Relaxed surfaces of Fe2Co3 (I4/mmm)

Miller indices refer to the conventional cell with roughly a = 2.8 Å, c = 14.2 Å. A slab's termination, or an adsorbate's site, needn't be the most stable one. Unless it was free, the lattice is the bulk crystal's, which may come from another functional.

A (001) slab (6 Co and 4 Fe atoms, net moment 21.5 μB), relaxed in RPBE:
10
Lattice="2.8628 0 0 0 2.8628 0 0 0 26.9558" pbc="T T F"
Co 0 0 7.12
Fe 1.431 1.431 8.404
Co 0 0 9.906
Fe 1.431 1.431 11.326
Co 0 0 12.736
Co 1.431 1.431 14.219
Fe 0 0 15.63
Co 1.431 1.431 17.05
Fe 0 0 18.551
Co 1.431 1.431 19.836

A (001) slab with H added as an adsorbate (24 Co, 16 Fe and 1 H atoms, net moment 86.4 μB), relaxed in RPBE with the first 28 atoms held:
41
Lattice="5.7256 0 0 0 5.7256 0 0 0 26.9558" pbc="T T F"
Co 0 0 5.87
Co 2.863 0 5.87
Co 0 2.863 5.87
Co 2.863 2.863 5.87
Fe 1.431 1.431 7.154
Fe 4.294 1.431 7.154
Fe 1.431 4.294 7.154
Fe 4.294 4.294 7.154
Co 0 0 8.656
Co 2.863 0 8.656
Co 0 2.863 8.656
Co 2.863 2.863 8.656
Fe 1.431 1.431 10.076
Fe 4.294 1.431 10.076
Fe 1.431 4.294 10.076
Fe 4.294 4.294 10.076
Co 0 0 11.486
Co 2.863 0 11.486
Co 0 2.863 11.486
Co 2.863 2.863 11.486
Co 1.431 1.431 12.969
Co 4.294 1.431 12.969
Co 1.431 4.294 12.969
Co 4.294 4.294 12.969
Fe 0 0 14.38
Fe 2.863 0 14.38
Fe 0 2.863 14.38
Fe 2.863 2.863 14.38
Co 1.429 1.428 15.806
Co 4.297 1.428 15.806
Co 1.428 4.298 15.804
Co 4.297 4.298 15.804
Fe 2.863 0.001 17.289
Fe 0 2.873 17.283
Fe 2.863 2.869 17.289
Fe 0 5.712 17.327
Co 1.444 1.444 18.605
Co 4.282 1.444 18.605
Co 1.458 4.268 18.596
Co 4.268 4.268 18.596
H 0 0.506 19.076

A (001) slab with H added as an adsorbate (24 Co, 16 Fe and 1 H atoms, net moment 86.4 μB), relaxed in RPBE with the first 28 atoms held:
41
Lattice="5.7256 0 0 0 5.7256 0 0 0 26.9558" pbc="T T F"
Co 0 0 5.87
Co 2.863 0 5.87
Co 0 2.863 5.87
Co 2.863 2.863 5.87
Fe 1.431 1.431 7.154
Fe 4.294 1.431 7.154
Fe 1.431 4.294 7.154
Fe 4.294 4.294 7.154
Co 0 0 8.656
Co 2.863 0 8.656
Co 0 2.863 8.656
Co 2.863 2.863 8.656
Fe 1.431 1.431 10.076
Fe 4.294 1.431 10.076
Fe 1.431 4.294 10.076
Fe 4.294 4.294 10.076
Co 0 0 11.486
Co 2.863 0 11.486
Co 0 2.863 11.486
Co 2.863 2.863 11.486
Co 1.431 1.431 12.969
Co 4.294 1.431 12.969
Co 1.431 4.294 12.969
Co 4.294 4.294 12.969
Fe 0 0 14.38
Fe 2.863 0 14.38
Fe 0 2.863 14.38
Fe 2.863 2.863 14.38
Co 1.433 1.433 15.805
Co 4.293 1.433 15.805
Co 1.433 4.293 15.805
Co 4.293 4.293 15.805
Fe 0 0 17.292
Fe 2.863 0 17.287
Fe 0 2.863 17.287
Fe 2.863 2.863 17.324
Co 1.429 1.429 18.601
Co 4.296 1.429 18.601
Co 1.429 4.296 18.601
Co 4.296 4.296 18.601
H 0 0 19.056

A (001) slab with H added as an adsorbate (24 Co, 16 Fe and 1 H atoms, net moment 86.4 μB), relaxed in RPBE with the first 28 atoms held:
41
Lattice="5.7256 0 0 0 5.7256 0 0 0 26.9558" pbc="T T F"
Co 0 0 5.87
Co 2.863 0 5.87
Co 0 2.863 5.87
Co 2.863 2.863 5.87
Fe 1.431 1.431 7.154
Fe 4.294 1.431 7.154
Fe 1.431 4.294 7.154
Fe 4.294 4.294 7.154
Co 0 0 8.656
Co 2.863 0 8.656
Co 0 2.863 8.656
Co 2.863 2.863 8.656
Fe 1.431 1.431 10.076
Fe 4.294 1.431 10.076
Fe 1.431 4.294 10.076
Fe 4.294 4.294 10.076
Co 0 0 11.486
Co 2.863 0 11.486
Co 0 2.863 11.486
Co 2.863 2.863 11.486
Co 1.431 1.431 12.969
Co 4.294 1.431 12.969
Co 1.431 4.294 12.969
Co 4.294 4.294 12.969
Fe 0 0 14.38
Fe 2.863 0 14.38
Fe 0 2.863 14.38
Fe 2.863 2.863 14.38
Co 1.432 1.431 15.803
Co 4.293 1.431 15.803
Co 1.432 4.294 15.807
Co 4.294 4.294 15.807
Fe 0 0.014 17.295
Fe 2.863 0.003 17.294
Fe 0 2.849 17.295
Fe 2.863 2.86 17.294
Co 1.449 1.431 18.58
Co 4.277 1.431 18.58
Co 1.429 4.294 18.619
Co 4.296 4.294 18.619
H 0 4.294 19.501

A (001) slab (24 Co and 16 Fe atoms, net moment 86.6 μB), relaxed in RPBE with the first 28 atoms held:
40
Lattice="5.7256 0 0 0 5.7256 0 0 0 26.9558" pbc="T T F"
Co 0 0 5.87
Co 2.863 0 5.87
Co 0 2.863 5.87
Co 2.863 2.863 5.87
Fe 1.431 1.431 7.154
Fe 4.294 1.431 7.154
Fe 1.431 4.294 7.154
Fe 4.294 4.294 7.154
Co 0 0 8.656
Co 2.863 0 8.656
Co 0 2.863 8.656
Co 2.863 2.863 8.656
Fe 1.431 1.431 10.076
Fe 4.294 1.431 10.076
Fe 1.431 4.294 10.076
Fe 4.294 4.294 10.076
Co 0 0 11.486
Co 2.863 0 11.486
Co 0 2.863 11.486
Co 2.863 2.863 11.486
Co 1.431 1.431 12.969
Co 4.294 1.431 12.969
Co 1.431 4.294 12.969
Co 4.294 4.294 12.969
Fe 0 0 14.38
Fe 2.863 0 14.38
Fe 0 2.863 14.38
Fe 2.863 2.863 14.38
Co 1.432 1.432 15.796
Co 4.294 1.432 15.796
Co 1.432 4.294 15.795
Co 4.294 4.294 15.795
Fe 0 0.001 17.293
Fe 2.863 0.001 17.294
Fe 0 2.864 17.294
Fe 2.863 2.864 17.297
Co 1.43 1.431 18.579
Co 4.295 1.431 18.579
Co 1.431 4.296 18.58
Co 4.295 4.296 18.58
